Relaxed structures: Pnma SrZnO2(001) on P-3m1 La2O3(0001)

2 cells of SrZnO2(001) on 3 of La2O3(0001), with [1-10] along [1-100]; the film is strained by +2.0% and +1.6% in the plane and −1.2% along its normal. The learned potential PET-MAD placed the film on the substrate, for up to three pairs of terminations. DFT then relaxed up to 6 Å on each side of the interface, with the rest of the substrate held and the rest of the film rigid, and the same atoms of each slab alone.

The interface (18 La, 59 O, 16 Sr and 16 Zn atoms), relaxed in r2SCAN+rVV10:
109
Lattice="0 6.7967 0 -5.8861 -3.3984 0 0 0 53.76" pbc="T T F"
O -3.925 2.262 7.301
O -0.001 2.262 7.301
O -1.963 5.66 7.301
La -1.965 1.127 7.93
La -3.927 4.525 7.93
La -0.003 4.525 7.93
O -5.883 -3.392 9.464
O -3.922 0.007 9.464
O -1.959 3.405 9.464
La -1.965 -1.135 10.959
La -3.927 2.263 10.959
La -0.003 2.263 10.959
O -3.922 -2.265 11.632
O -5.884 1.134 11.632
O -1.96 1.134 11.632
O -1.962 -1.133 13.398
O -3.924 2.266 13.398
O 0 2.266 13.398
La -3.924 -2.266 14.056
La -1.962 1.133 14.056
La 0 4.531 14.056
O -3.924 0 15.547
O 0 0 15.547
O -1.962 3.398 15.547
La -1.962 -1.133 17.037
La -3.924 2.266 17.037
La 0 2.266 17.037
O -3.924 -2.266 17.695
O -1.962 1.133 17.695
O 0 4.531 17.695
O -1.978 -1.053 19.538
O -3.892 2.211 19.49
O -0.011 2.247 19.478
La -3.924 4.473 20.139
La -1.929 1.189 20.169
La -0.037 4.511 20.181
O -1.979 3.726 21.607
O -5.505 3.202 21.728
O -4.434 -0.254 21.972
O -1.994 1.045 22.658
La -2.153 -1.237 23.108
La -5.839 -1.59 23.312
La -4.038 2.007 23.258
O -3.749 4.141 24.354
O -0.38 5.463 24.51
O -3.556 0.579 25.231
O -0.615 2.266 25.505
Zn -4.866 -0.377 26.29
Zn -2.055 1.211 26.275
Sr -4.976 3.005 26.414
Sr -1.91 4.502 26.361
O -4.16 -1.702 27.585
O -1.284 -0.06 27.573
O -5.643 0.826 27.733
O -2.749 2.499 27.709
Sr -0.483 2.039 28.929
Sr -3.422 0.333 28.968
Zn -3.46 3.809 28.986
Zn -0.529 5.497 28.996
O -5.108 3.25 29.959
O -2.145 4.913 29.987
O -5.037 -0.268 30.892
O -2.094 1.431 30.892
Zn -3.728 0.863 31.881
Zn -0.785 2.562 31.881
Sr -3.768 4.329 31.918
Sr -0.825 6.028 31.918
O -4.474 2.144 33.15
O -1.531 3.843 33.15
O -3.002 -0.404 33.305
O -0.059 1.295 33.305
Sr -5.239 0.083 34.536
Sr -2.296 1.782 34.536
Zn -5.199 3.412 34.573
Zn -2.256 5.111 34.573
O -3.563 3.976 35.563
O -0.62 5.675 35.563
O -3.615 0.646 36.48
O -0.672 2.345 36.48
Zn -4.923 -0.491 37.47
Zn -1.98 1.208 37.47
Sr -4.878 2.839 37.508
Sr -1.935 4.538 37.508
O -4.173 -1.774 38.733
O -1.23 -0.074 38.733
O -5.645 0.773 38.9
O -2.702 2.472 38.9
Sr -3.406 0.289 40.127
Sr -0.463 1.988 40.127
Zn -3.451 3.757 40.161
Zn -0.508 5.457 40.161
O -5.088 3.198 41.152
O -2.145 4.897 41.152
O -5.021 -0.311 42.054
O -2.078 1.388 42.054
Zn -3.75 0.883 42.999
Zn -0.807 2.582 42.999
Sr -3.809 4.386 43.149
Sr -0.866 6.085 43.149
O -4.501 2.185 44.209
O -1.558 3.884 44.209
O -3.08 -0.28 44.565
O -0.137 1.42 44.565
Sr -5.349 0.256 45.55
Sr -2.406 1.955 45.55
Zn -5.255 3.496 45.843
Zn -2.312 5.195 45.843
O -3.545 3.932 46.474
O -0.602 5.631 46.474

The strained slab of Pnma SrZnO2(001) alone (32 O, 16 Sr and 16 Zn atoms), relaxed in r2SCAN+rVV10:
64
Lattice="0 6.7967 0 -5.8861 -3.3984 0 0 0 34.56" pbc="T T F"
O -3.657 0.738 6.825
O -0.714 2.437 6.825
Zn -4.881 -0.539 7.453
Zn -1.938 1.16 7.453
Sr -4.786 2.694 7.755
Sr -1.843 4.393 7.755
O -4.112 -1.872 8.725
O -1.169 -0.173 8.725
O -5.633 0.762 9.095
O -2.69 2.462 9.095
Sr -3.381 0.26 10.165
Sr -0.438 1.959 10.165
Zn -3.44 3.761 10.308
Zn -0.497 5.46 10.308
O -5.12 3.273 11.244
O -2.177 4.972 11.244
O -5.05 -0.246 12.15
O -2.107 1.453 12.15
Zn -3.741 0.885 13.14
Zn -0.798 2.584 13.14
Sr -3.781 4.351 13.176
Sr -0.838 6.05 13.176
O -4.487 2.166 14.408
O -1.544 3.865 14.408
O -3.015 -0.382 14.563
O -0.072 1.317 14.563
Sr -5.252 0.105 15.794
Sr -2.309 1.804 15.794
Zn -5.212 3.434 15.831
Zn -2.269 5.133 15.831
O -3.576 3.997 16.821
O -0.633 5.697 16.821
O -3.628 0.668 17.739
O -0.685 2.367 17.739
Zn -4.936 -0.469 18.728
Zn -1.993 1.23 18.728
Sr -4.891 2.861 18.765
Sr -1.948 4.56 18.765
O -4.186 -1.752 19.991
O -1.242 -0.052 19.991
O -5.658 0.795 20.158
O -2.715 2.494 20.158
Sr -3.419 0.311 21.385
Sr -0.476 2.01 21.385
Zn -3.463 3.779 21.419
Zn -0.52 5.478 21.419
O -5.101 3.22 22.41
O -2.158 4.919 22.41
O -5.034 -0.289 23.312
O -2.091 1.41 23.312
Zn -3.763 0.905 24.258
Zn -0.82 2.604 24.258
Sr -3.821 4.408 24.407
Sr -0.878 6.107 24.407
O -4.514 2.207 25.467
O -1.571 3.906 25.467
O -3.093 -0.258 25.823
O -0.15 1.441 25.823
Sr -5.362 0.278 26.808
Sr -2.419 1.977 26.808
Zn -5.268 3.518 27.101
Zn -2.324 5.217 27.101
O -3.558 3.954 27.732
O -0.615 5.653 27.732
